Relaxed crystal structures

Na2CoO3 (Fddd), relaxed in r2SCAN+U:
{"group": "Fddd", "origin": 2, "cell": {"a": 6.257, "b": 8.65, "c": 17.583}, "sites": [["Na", "16g", 0.125, 0.125, 0.0479], ["Na", "16g", 0.125, 0.125, 0.8821], ["Co", "16g", 0.125, 0.125, 0.7111], ["O", "16e", 0.8176, 0.125, 0.125], ["O", "32h", 0.6526, 0.354, 0.0303]]}

Ca2CoO3 (Fddd), relaxed in r2SCAN+U:
{"group": "Fddd", "origin": 2, "cell": {"a": 6.498, "b": 9.21, "c": 19.682}, "sites": [["Ca", "16g", 0.125, 0.125, 0.0407], ["Ca", "16g", 0.125, 0.125, 0.873], ["Co", "16g", 0.125, 0.125, 0.7083], ["O", "16e", 0.8614, 0.125, 0.125], ["O", "32h", 0.6316, 0.3668, 0.0386]]}

CaCoO2 (I-42d), relaxed in r2SCAN+U:
{"group": "I-42d", "cell": {"a": 5.525, "c": 6.759}, "sites": [["Ca", "4b", 0, 0, 0.5], ["Co", "4a", 0, 0, 0], ["O", "8d", 0.2095, 0.25, 0.125]]}

Na2CoO3 (Fddd), relaxed in r2SCAN:
{"group": "Fddd", "origin": 2, "cell": {"a": 6.25, "b": 8.63, "c": 17.539}, "sites": [["Na", "16g", 0.125, 0.125, 0.0481], ["Na", "16g", 0.125, 0.125, 0.8822], ["Co", "16g", 0.125, 0.125, 0.7115], ["O", "16e", 0.817, 0.125, 0.125], ["O", "32h", 0.6525, 0.3535, 0.0301]]}

BaCo2O4 (I-4), relaxed in r2SCAN+U:
{"group": "I-4", "cell": {"a": 5.697, "c": 7.006}, "sites": [["Ba", "2b", 0, 0, 0.5], ["Co", "2a", 0, 0, 0], ["Co", "2c", 0, 0.5, 0.25], ["O", "8g", 0.1346, 0.2385, 0.1419]]}
